Relaxed structures from a DFT study of interstitial H in amorphous InGaZnO4

They can include metastable forms and reference structures, such as a clean host or a free molecule. Learned potentials proposed many of the starting structures, and made any amorphous part.

A periodic cell (Ga24HIn24O96Zn24, charge -1), relaxed in HSE06:
169
Lattice="12.9318 0 0 0 12.9318 0 0 0 12.9318" pbc="T T T"
O 11.158 1.653 0.079
In 7.825 3.53 0.092
Zn 2.725 9.745 0.225
O 0.134 6.32 0.285
O 4.455 8.772 0.259
O 7.991 1.421 0.397
Zn 11.133 6.084 0.373
In 6.387 7.198 0.383
O 1.762 11.685 0.442
O 5.135 1.098 0.719
O 2.485 1.43 0.67
Ga 3.326 5.442 0.685
O 7.792 5.598 0.672
Ga 1.474 2.94 0.901
O 1.084 9.173 1.015
Ga 0.19 10.805 1.006
In 5.532 10.299 1.217
O 4.95 5.875 1.328
In 11.076 3.282 1.513
Ga 0.619 7.52 1.572
Ga 8.589 11.563 1.572
Zn 10.422 8.603 1.742
O 2.284 4.337 1.799
O 8.991 3.373 1.925
O 6.791 8.714 1.871
O 6.784 11.899 1.865
Zn 2.626 12.835 1.927
O 0.053 2.642 2.017
O 10.863 5.356 2.207
O 3.963 11.351 2.349
O 9.514 10.178 2.379
O 9.617 12.852 2.431
In 8.743 5.449 2.508
O 1.965 6.698 2.49
O 12.557 11.084 2.738
In 8.491 1.54 2.774
O 12.203 8.079 2.766
In 5.123 0.519 2.901
O 6.58 1.984 3.142
Zn 5.317 5.401 3.101
O 9.389 7.433 3.074
H 0.601 12.387 3.193
O 1.333 0.096 3.361
Ga 1.565 4.952 3.409
Zn 10.75 11.578 3.446
In 8.001 8.937 3.532
O 11.118 2.774 3.767
O 7.146 5.079 3.807
O 2.377 9.178 3.85
Zn 0.37 9.553 3.76
Ga 0.006 2.335 3.89
Zn 3.377 2.414 3.87
In 11.207 6.54 3.931
Ga 2.92 7.456 3.876
O 4.68 7.035 4.032
Ga 3.631 10.592 4.019
O 1.619 3.233 4.169
O 4.539 3.975 4.26
O 12.89 5.372 4.353
O 5.225 9.767 4.378
In 6.443 3.189 4.802
O 9.515 5.167 4.935
O 2.391 5.914 4.91
O 5.49 12.582 4.888
O 8.564 2.243 5.02
O 8.183 10.329 4.984
Ga 10.062 3.331 5.129
O 7.245 7.612 5.236
Ga 1.618 0.167 5.303
O 0.009 1.162 5.288
O 2.746 11.567 5.289
O 10.639 11.916 5.307
Ga 5.428 8.227 5.371
Ga 7.684 5.792 5.542
Zn 6.456 11.041 5.523
Zn 4.254 5.531 5.707
O 0.212 9.582 5.658
O 2.952 1.415 5.798
O 11.284 7.172 5.922
Ga 0.885 5.495 5.991
O 6.25 4.819 6.296
Ga 9.359 11.09 6.358
Zn 11.869 12.852 6.454
In 4.737 0.537 6.558
Zn 8.034 1.199 6.608
O 6.227 2.098 6.636
O 4.391 7.355 6.617
Zn 1.626 10.569 6.571
Ga 12.592 8.226 6.691
O 7.81 12.183 6.821
O 10.581 3.557 6.856
O 0.648 3.927 6.887
O 6.012 9.477 6.933
O 0.892 12.399 7.005
In 10.413 5.662 7.066
In 2.327 2.785 7.231
O 0.831 6.832 7.213
In 7.836 8.424 7.217
O 9.574 9.416 7.187
O 3.474 4.55 7.252
O 8.456 6.242 7.266
In 5.343 3.697 7.926
O 10.384 11.716 7.99
In 4.296 8.798 8.106
O 2.542 9.881 8.057
O 11.766 1.083 8.211
O 4.097 1.951 8.263
In 12.15 3.248 8.29
O 5.122 12.43 8.321
O 12.375 8.739 8.429
O 8.533 1.142 8.646
O 11.554 5.322 8.714
Zn 2.941 5.771 8.743
Zn 10.758 9.864 8.709
In 7.122 12.319 8.825
Ga 10.218 0.338 8.949
In 0.727 0.155 8.978
O 1.287 2.288 9.017
Zn 12.844 6.678 9.061
O 7.303 7.791 9.11
Zn 7.843 5.918 9.207
O 6.709 4.249 9.437
O 3.151 7.507 9.374
In 1.248 9.45 9.612
Ga 4.424 0.735 9.675
O 0.142 11.228 9.74
O 4.036 4.404 9.781
O 7.712 10.728 9.924
Zn 7.519 2.346 9.994
O 5.116 9.366 10.02
O 1.299 5.345 10.13
O 11.362 3.033 10.228
O 3.03 12.416 10.156
Ga 6.913 9.104 10.334
O 6.284 0.786 10.406
O 9.319 5.908 10.479
O 10.216 9.337 10.539
In 2.285 3.48 10.635
O 10.256 12.729 10.725
O 0.227 7.86 10.777
Zn 4.131 10.895 10.811
Ga 10.136 4.306 10.895
Ga 5.45 4.725 10.901
O 0.24 0.645 11.113
O 3.591 1.767 11.1
Zn 9.24 10.887 11.147
O 8.749 3.112 11.204
In 3.982 7.89 11.246
O 2.628 9.641 11.21
Zn 12.016 11.924 11.207
Zn 9.232 7.651 11.387
O 5.54 6.449 11.455
Ga 12.219 2.216 11.641
Ga 1.065 6.431 11.627
Zn 11.743 8.907 11.711
In 2.157 0.243 11.906
O 7.533 8.452 11.93
O 0.773 3.197 12.134
O 5.956 3.405 12.079
O 5.303 11.368 12.295
Zn 9.59 0.746 12.415
O 2.676 6.697 12.436
O 3.388 3.952 12.495
In 6.576 0.027 12.593
O 10.83 4.385 12.588
O 11.885 10.661 12.63
Ga 4.422 2.423 12.677
O 8.583 11.826 12.683
O 10.549 7.855 12.917
